Relaxed structures: amorphous Si oxynitride with 44% N

A learned potential made each cell by melting and quenching, and DFT then relaxed it at 0 K.

A cell of the glass, with its volume free (N28O36Si39), relaxed in r2SCAN+rVV10:
103
Lattice="10.7905 0 0 0 10.7905 0 0 0 10.7905" pbc="T T T"
O 3.555 2.463 0.097
O 8.868 9.781 0.061
Si 2.787 1.082 0.314
N 5.979 3.012 0.43
Si 4.44 3.796 0.501
N 3.582 10.325 0.506
Si 7.642 10.733 0.524
Si 9.383 2.243 0.552
O 2.533 4.578 0.721
O 6.372 9.945 1.228
O 8.786 5.656 1.32
Si 0.561 7.858 1.286
O 8.334 1.183 1.351
O 0.911 6.28 1.431
N 10.616 2.744 1.542
N 5.631 6.864 1.463
O 7.816 8.06 1.534
N 2.021 0.868 1.903
Si 6.308 8.434 1.9
N 1.819 8.705 1.968
Si 2.78 10.075 2.033
Si 6.116 3.117 2.116
Si 2.089 5.422 2.081
N 4.762 4.221 2.174
Si 8.789 7.009 2.227
Si 0.523 1.523 2.322
O 10.103 7.922 2.287
Si 4.936 5.843 2.716
N 3.326 6.454 2.769
O 5.849 1.727 2.913
O 7.295 3.791 3.019
Si 2.608 7.94 3.274
O 1.516 4.682 3.417
O 10.546 0.702 3.474
N 3.489 9.462 3.533
N 5.972 8.542 3.591
O 8.284 6.865 3.764
N 5.933 5.804 4.218
O 7.98 1.157 4.44
Si 6.38 1.516 4.446
Si 6.846 7.294 4.401
N 1.438 7.377 4.379
Si 6.857 4.325 4.515
Si 4.877 9.559 4.54
Si 9.557 1.058 4.742
Si 1.332 5.664 4.729
O 5.516 0.226 4.893
O 10.581 5.564 5.218
O 10.183 2.451 5.322
O 8.246 4.489 5.299
N 6.095 2.977 5.378
O 7.12 8.095 5.784
Si 1.108 8.238 5.805
O 9.809 10.68 5.83
O 2.425 5.295 5.872
Si 9.411 5.049 6.223
N 4.562 9.014 6.226
N 1.617 9.856 6.236
O 1.847 2.976 6.331
O 10.325 8.179 6.267
Si 0.279 2.755 6.659
O 2.315 7.592 6.733
Si 6.128 8.671 6.942
Si 0.208 10.59 6.948
Si 2.65 4.188 7.045
Si 5.738 3.353 7.067
Si 2.999 9.037 7.073
O 4.169 3.744 7.24
N 8.668 6.208 7.256
N 10.353 4.143 7.363
O 6.511 4.741 7.43
O 6.76 10.076 7.526
N 0.337 1.392 7.583
Si 9.748 7.453 7.615
O 6.137 7.349 7.901
Si 7.157 6.07 8.107
N 6.217 2.199 8.26
N 0.409 6.856 8.297
Si 6.197 0.443 8.558
Si 0.266 5.154 8.602
N 10.72 10.053 8.584
N 1.965 4.604 8.655
O 8.884 8.294 8.704
N 2.761 8.984 8.797
O 4.762 10.561 8.955
Si 0.355 0.846 9.158
Si 1.461 7.862 9.285
Si 9.809 9.174 9.723
N 7.113 0.74 9.939
O 1.783 0.996 9.862
Si 6.938 2.458 9.929
O 10.064 5.19 9.898
N 7.205 5.957 9.851
Si 4.053 9.407 9.885
Si 2.825 5.303 9.981
O 10.008 1.35 10.129
O 2.395 6.829 10.129
O 5.014 8.068 10.123
N 4.514 5.178 10.171
N 8.37 3.343 10.444
N 0.318 8.385 10.495
Si 8.57 5.06 10.591
Si 5.607 6.53 10.55

A cell of the glass, with its volume free (N28O36Si39), relaxed in r2SCAN+rVV10:
103
Lattice="10.9106 0 0 0 10.9106 0 0 0 10.9106" pbc="T T T"
N 8.524 7.913 0.055
O 4.315 10.711 0.062
Si 2.951 0.608 0.193
N 1.557 10.464 0.206
Si 9.914 6.971 0.341
O 0.064 3.906 0.355
N 4.017 7.378 0.391
Si 5.994 10.547 0.378
N 7.924 10.465 0.68
Si 0.327 9.475 0.832
Si 9.783 2.928 0.938
N 5.246 4.881 0.998
O 0.277 7.823 0.986
O 3.241 1.732 1.32
Si 4.829 6.401 1.616
O 6.253 7.243 1.642
Si 7.807 7.447 1.552
O 10.625 1.788 1.685
N 9.054 6.273 1.754
O 8.886 3.689 2.056
O 5.785 10.175 2.074
N 10.374 10.136 2.194
Si 8.681 10.201 2.17
O 7.934 8.696 2.67
Si 0.032 0.718 2.869
Si 2.975 1.603 2.884
Si 9.271 5.021 2.874
O 4.27 6.48 3.132
N 1.648 0.566 3.193
O 2.744 3.124 3.366
Si 6.632 9.806 3.411
N 7.978 10.892 3.594
O 3.943 0.524 3.749
N 10.027 4.857 4.246
O 2.511 8.937 4.16
O 10.199 1.122 4.252
Si 2.613 10.565 4.266
O 0.995 6.754 4.532
Si 4.989 6.055 4.578
N 6.653 6.243 4.58
Si 3.041 3.714 4.843
O 4.399 4.553 4.816
N 6.224 9.067 4.849
Si 8.852 0.589 4.97
Si 0.308 5.439 5.199
Si 1.489 8.136 5.171
O 0.166 9.08 5.3
Si 7.128 7.6 5.369
O 8.741 7.951 5.457
O 7.955 1.777 5.596
N 1.665 4.4 5.604
O 3.416 2.374 5.67
O 4.212 6.848 5.813
O 2.283 10.852 5.811
Si 9.777 8.909 6.268
Si 5.836 9.426 6.514
N 9.238 10.562 6.457
O 6.353 0.016 6.81
N 2.028 7.828 6.791
Si 7.04 1.494 6.903
Si 4.198 2.198 7.032
N 5.821 2.613 7.007
N 10.771 5.349 6.995
N 4.219 9.313 6.976
Si 0.992 4.088 7.134
Si 3.713 7.673 7.105
N 6.578 7.931 7.066
Si 2.967 10.446 7.215
O 1.365 2.516 7.452
O 5.894 5.287 7.474
O 3.78 0.83 7.743
N 10.36 8.076 7.714
O 8.367 6.147 7.948
Si 6.799 6.535 8.047
Si 9.128 0.261 8.116
Si 5.556 3.855 8.132
Si 9.942 6.412 8.112
Si 1.112 8.449 8.098
N 8.02 1.573 8.298
N 3.837 3.418 8.257
N 1.661 10.065 8.272
Si 2.349 2.782 8.782
N 3.958 7.309 8.802
O 10.509 0.724 8.879
O 1.353 4.233 8.915
O 8.374 9.92 8.87
Si 1.021 0.177 9.506
O 1.506 7.745 9.513
N 6.534 3.662 9.556
N 6.339 6.482 9.739
N 2.142 1.504 9.818
Si 7.399 2.136 9.833
N 10.362 6.047 9.824
Si 2.826 6.995 10.124
Si 5.178 7.759 10.056
Si 0.71 4.983 10.259
O 6.023 9.141 10.286
Si 8.647 9.51 10.398
O 10.296 9.659 10.409
O 6.335 1.114 10.51
Si 6.106 4.982 10.553
O 8.741 2.461 10.719
O 2.087 5.658 10.779

A cell of the glass, with its volume free (N28O34Si38), relaxed in r2SCAN+rVV10:
100
Lattice="10.5865 0 0 0 10.5865 0 0 0 10.5865" pbc="T T T"
O 1.024 6.543 0.114
N 2.376 0.072 0.537
N 8.668 1.305 0.52
Si 7.002 1.794 0.45
Si 3.381 4.227 0.726
Si 9.346 8.56 0.735
O 5.001 4.237 0.825
N 7.663 8.983 0.809
N 2.512 2.796 0.909
O 5.57 6.888 1.325
O 7.726 4.477 1.527
Si 1.757 6.744 1.546
N 2.327 8.342 1.509
N 10.294 9.789 1.511
O 10.508 3.89 1.568
O 9.447 7.181 1.585
Si 6.301 8.329 1.672
Si 6.225 3.937 1.898
N 6.393 2.23 2.025
Si 1.127 2.851 2.029
N 3.034 5.501 1.98
O 4.958 9.323 1.955
Si 1.306 10.336 2.012
Si 9.491 0.841 2.074
N 0.598 1.287 2.39
Si 9.079 4.034 2.403
Si 4.66 6.128 2.438
Si 3.54 8.85 2.662
N 0.949 6.44 3.018
N 8.202 0.138 3.064
N 8.892 2.511 3.073
Si 9.839 6.807 3.114
O 6.993 8.098 3.119
N 5.576 4.909 3.208
Si 7.464 1.679 3.351
O 1.714 3.616 3.385
O 9.242 5.336 3.391
N 4.064 7.374 3.49
N 2.411 9.865 3.508
Si 1.919 5.187 3.636
Si 8.047 9.191 3.758
N 9.442 8.21 4.086
O 6.664 1.795 4.742
Si 5.948 4.864 4.884
Si 4.524 7.481 5.074
O 7.525 4.868 5.194
Si 2.327 9.478 5.225
O 7.299 9.47 5.157
N 2.323 5.35 5.325
N 4.954 3.618 5.597
N 3.985 8.951 5.624
Si 10.13 8.138 5.667
N 1.286 8.174 5.685
N 5.326 6.234 5.763
Si 5.777 2.148 6.038
N 10.09 6.448 6.038
Si 3.35 4.046 6.1
O 2.634 2.612 6.189
O 2.082 0.089 6.299
Si 1.218 6.506 6.296
O 4.823 0.855 6.385
Si 8.562 5.493 6.425
O 9.536 4.131 6.54
Si 7.613 8.715 6.553
N 7.623 7.055 6.777
N 9.308 9.129 6.832
Si 4.787 9.901 6.823
O 0.346 1.883 7.003
Si 1.909 1.491 7.101
O 6.194 9.206 7.217
O 6.686 2.304 7.356
Si 6.279 6.188 7.353
Si 10.257 3.221 7.621
O 3.406 4.638 7.594
N 7.277 4.889 7.829
N 1.455 6.475 8.05
O 5.082 6.811 8.25
O 4.009 9.488 8.196
Si 7.41 3.295 8.45
O 0.94 3.94 8.386
Si 9.428 9.467 8.509
Si 2.157 4.985 8.561
O 2.502 1.483 8.669
N 9.039 2.74 8.702
O 7.916 10.005 8.822
O 10.227 0.201 8.949
Si 4.676 8.189 8.958
Si 0.7 7.415 9.333
O 1.497 8.839 9.331
N 9.712 8.126 9.594
Si 9.664 1.534 9.746
O 5.928 8.629 9.806
O 6.748 2.959 9.914
O 2.927 4.958 9.966
O 3.619 7.918 10.109
Si 6.965 9.793 10.086
Si 2.069 1.554 10.277
O 0.52 2.02 10.279
O 6.142 0.536 10.45
Si 2.543 9.072 10.53

A cell of the glass, with its volume free (N28O36Si39), relaxed in r2SCAN+rVV10:
103
Lattice="10.5974 0 0 0 10.5974 0 0 0 10.5974" pbc="T T T"
O 0.566 3.523 0.069
O 2.123 9.777 0.236
N 2.349 1.83 0.289
Si 8.787 2.506 0.266
O 6.446 8.126 0.504
Si 3.168 6.384 0.648
Si 4.934 8.682 0.593
O 7.432 1.731 0.713
Si 8.85 5.641 0.668
Si 2.053 3.526 0.903
Si 6.232 5.465 1.239
Si 9.859 9.818 1.155
Si 1.988 0.464 1.265
O 10.296 5.752 1.336
O 3.652 3.452 1.543
O 0.386 0.327 1.596
O 9.682 2.529 1.616
O 2.058 6.999 1.686
N 4.558 6.038 1.841
O 7.667 5.959 1.772
O 8.417 10.25 1.773
O 6.074 4.028 1.977
Si 0.494 6.988 2.045
Si 7.445 0.902 2.121
N 10.172 8.433 2.066
N 4.515 8.801 2.259
O 5.908 0.454 2.391
O 1.5 3.707 2.472
Si 4.554 4.312 2.464
N 2.893 0.401 2.81
Si 4.551 10.363 2.988
Si 4.36 7.329 3.115
Si 9.592 2.687 3.199
N 8.187 1.733 3.47
O 9.325 4.269 3.565
O 8.14 7.649 3.648
N 0.322 6.886 3.749
Si 9.686 8.13 3.735
O 4.418 4.497 4.041
O 3.087 6.973 4.009
Si 1.661 3.362 4.062
O 5.593 7.274 4.095
O 0.316 2.375 4.171
Si 2.939 0.734 4.586
O 5.81 2.361 4.571
Si 1.692 6.434 4.641
Si 7.048 7.164 4.736
N 4.489 10.562 4.701
N 3.009 2.471 4.798
O 1.724 4.808 4.811
Si 7.382 1.948 4.945
Si 8.778 4.745 4.998
Si 4.563 3.272 5.113
N 7.228 5.523 5.085
N 9.654 8.834 5.362
N 7.194 0.342 5.629
O 2.09 0.067 5.841
N 8.05 3.297 5.804
N 9.743 5.777 5.987
Si 5.514 0.209 6.066
N 1.512 7.344 6.07
N 7.044 8.223 6.079
Si 8.19 9.571 6.184
Si 10.373 7.457 6.25
Si 6.884 4.497 6.414
N 5.231 3.995 6.598
O 4.33 7.278 6.839
O 5.049 1.502 6.965
Si 5.683 8.163 7.139
O 5.201 9.692 7.195
Si 2.729 7.371 7.291
Si 1.938 10.335 7.432
Si 9.369 5.683 7.676
O 8.576 10.131 7.692
O 0.415 0.076 7.823
N 9.757 7.414 7.835
Si 5.135 2.835 7.881
N 7.722 5.11 7.85
N 2.479 8.843 8.131
O 2.412 6.073 8.195
O 1.41 2.6 8.37
O 2.913 0.566 8.462
O 6.368 7.799 8.54
N 10.535 4.807 8.611
Si 9.682 0.16 8.754
O 6.438 3.043 8.84
O 3.9 2.928 8.883
Si 2.652 1.963 9.229
Si 0.117 3.155 9.168
Si 7.175 4.415 9.317
Si 1.314 5.677 9.329
N 9.54 1.823 9.409
Si 9.897 7.873 9.467
Si 3.138 9.177 9.706
O 0.705 7.13 9.924
Si 6.934 7.168 9.871
N 9.79 9.534 10.013
N 6.207 5.6 10.14
N 8.615 6.916 10.113
O 4.583 9.937 10.196
N 3.788 7.671 10.357
N 8.417 4.135 10.478
N 2.395 5.042 10.561

A cell of the glass, with its volume free (N28O36Si39), relaxed in r2SCAN+rVV10:
103
Lattice="11.0001 0 0 0 11.0001 0 0 0 11.0001" pbc="T T T"
N 0.731 3.597 0.061
O 5.357 4.474 0.104
O 3.76 1.342 0.309
N 0.493 10.694 0.295
Si 8.147 7.843 0.413
Si 9.885 0.269 0.519
O 9.828 1.851 0.457
N 7.578 6.22 0.465
Si 0.359 7.755 0.508
O 9.763 8.086 0.461
O 9.275 4.271 0.566
N 2.801 4.493 1.025
N 0.656 6.197 1.087
Si 4.434 4.241 1.462
Si 8.481 5.216 1.506
O 1.372 8.561 1.514
Si 1.446 3.526 1.628
Si 1.435 10.19 1.699
O 7.632 8.387 1.841
Si 3.318 1.44 1.919
N 3.119 10.674 2.035
O 9.339 10.905 2.014
N 1.726 2.041 2.396
N 4.418 2.736 2.509
O 7.57 4.378 2.529
O 5.201 5.28 2.473
N 9.365 6.235 2.574
Si 0.076 5.949 2.799
N 0.528 4.242 2.969
Si 8.241 7.458 3.045
N 0.571 10.198 3.205
Si 10.092 0.006 3.472
Si 6.5 5.159 3.473
Si 3.71 9.938 3.497
O 5.16 9.214 3.725
Si 0.704 2.676 3.78
O 2.743 8.69 3.801
N 6.869 6.806 3.87
O 9.027 8.561 3.863
N 10.323 1.672 4.012
N 0.501 7.156 4.11
Si 1.158 8.813 4.054
Si 4.693 3.322 4.166
O 3.752 4.687 4.315
O 3.378 0.25 4.42
Si 5.811 7.979 4.637
N 6.247 3.993 4.708
N 9.224 10.669 4.987
N 1.668 2.717 5.192
O 4.567 7.109 5.306
Si 8.618 9.08 5.338
Si 9.318 1.317 5.397
Si 2.85 1.416 5.431
O 7.842 1.975 5.438
N 4.285 2.345 5.499
Si 3.835 5.674 5.609
N 6.928 8.841 5.698
N 0.877 9.131 5.722
Si 0.114 7.572 5.8
Si 7.161 3.308 6.083
O 2.293 5.41 6.142
N 9.442 7.895 6.251
Si 1.819 3.849 6.509
O 2.086 0.558 6.569
O 5.245 10.735 6.621
O 10.057 1.742 6.796
O 4.714 4.957 6.777
Si 4.541 3.323 6.916
N 8.455 4.078 6.952
Si 1.584 10.057 6.963
Si 6.442 9.691 7.077
O 6.069 2.905 7.287
N 0.367 4.103 7.362
N 0.476 7.001 7.353
O 2.983 9.356 7.405
O 3.004 3.216 7.526
Si 9.904 3.187 7.498
Si 4.292 10.175 7.843
Si 9.857 7.492 7.855
O 7.755 10.304 7.858
Si 0.331 5.59 8.257
N 5.445 8.98 8.295
O 0.787 10.303 8.385
Si 8.44 4.747 8.587
N 9.627 6.002 8.696
O 9.665 8.805 8.745
O 4.19 0.393 8.918
N 9.434 3.373 9.146
O 6.967 5.134 9.131
Si 8.442 9.716 9.231
O 1.453 5.621 9.461
Si 5.751 8.602 9.913
Si 1.135 9.839 9.9
O 0.863 8.231 10.041
N 7.444 8.658 10.106
O 8.994 10.83 10.238
O 5.333 7.05 10.28
O 2.685 9.974 10.293
Si 6.256 5.703 10.505
Si 3.965 10.938 10.48
Si 10.112 3.226 10.711
O 5.117 9.819 10.843
Si 1.516 5.132 10.995

A cell of the glass, with its volume free (N28O36Si39), relaxed in r2SCAN+rVV10:
103
Lattice="10.8395 0 0 0 10.8395 0 0 0 10.8395" pbc="T T T"
O 3.283 7.661 0.029
Si 6.307 3.321 0.072
O 1.223 6.226 0.246
N 1.65 1.334 0.331
O 5.391 6.035 0.418
O 5.133 0.046 0.881
O 0.843 8.641 1.02
Si 10.163 9.217 0.993
N 3.304 4.605 1.093
O 8.96 1.752 1.163
O 9.433 5.459 1.159
Si 7.67 7.395 1.331
Si 1.82 5.315 1.464
N 6.178 8.341 1.465
Si 6.326 10.042 1.538
O 5.919 3.88 1.604
O 9.062 8.209 1.562
Si 4.859 5.109 1.67
O 0.728 4.18 1.808
Si 1.682 1.121 1.925
O 10.277 10.413 2.07
Si 9.74 1.064 2.317
N 7.554 10.418 2.495
O 3.769 8.773 2.603
N 0.348 1.788 2.826
Si 9.148 5.443 2.766
O 1.978 6.164 2.842
N 7.692 6.339 2.769
Si 5.074 7.877 2.757
N 2.778 0.48 2.896
N 5.006 6.16 3.011
Si 0.19 3.41 3.113
N 9.315 3.809 3.387
O 10.358 6.196 3.631
Si 3.074 9.901 3.583
O 8.871 1.209 3.817
Si 6.463 6.393 4.001
Si 1.031 5.753 4.101
Si 7.985 10.576 4.07
N 5.95 8.099 4.295
O 1.822 9.038 4.277
N 1.05 4.074 4.48
Si 8.854 2.723 4.619
O 4.079 9.991 4.87
N 6.585 0.005 5.006
O 9.134 9.784 5.003
N 6.824 5.416 5.318
Si 5.564 9.475 5.271
N 7.411 2.647 5.444
N 1.691 6.495 5.45
O 10.086 2.576 5.647
Si 1.695 8.162 5.583
Si 6.354 1.398 5.953
N 5.032 2.624 5.997
Si 0.646 3.305 5.979
Si 6.438 3.88 6.128
O 0.259 0.352 6.205
Si 10.133 9.887 6.311
N 2.049 2.241 6.414
Si 3.498 3.088 6.396
O 3.219 4.654 6.638
O 5.055 6.683 6.681
N 0.492 8.677 6.651
Si 2.427 6.076 6.937
Si 6.537 5.976 6.999
N 5.436 9.352 7.001
N 2.903 7.87 7.153
Si 1.382 0.861 7.264
O 0.281 4.128 7.307
O 6.629 0.87 7.462
Si 4.642 7.973 7.541
N 6.434 4.468 7.67
O 7.468 7.112 7.742
O 9.316 9.925 7.682
O 2.296 10.405 7.692
Si 1.662 8.914 7.91
O 1.503 6.018 8.249
Si 6.054 10.394 8.239
O 0.738 1.372 8.617
Si 0.599 4.756 8.803
N 5.259 7.669 9.118
O 4.891 0.185 9.191
Si 7.036 7.762 9.208
N 7.24 9.517 9.212
Si 8.799 10.293 9.172
O 8.773 1.032 9.302
O 3.77 5.365 9.426
O 10.053 5.371 9.412
O 1.296 8.472 9.383
N 1.714 3.696 9.656
Si 0.837 2.214 10.035
O 10.178 2.82 10.187
Si 4.396 6.68 10.17
N 4.626 2.829 10.278
Si 3.325 3.977 10.263
O 9.745 9.669 10.338
Si 8.574 2.236 10.448
N 7.852 3.913 10.397
Si 5.265 1.171 10.452
Si 8.793 5.343 10.478
N 7.828 6.862 10.475
N 6.823 1.719 10.719
Si 1.671 7.764 10.797
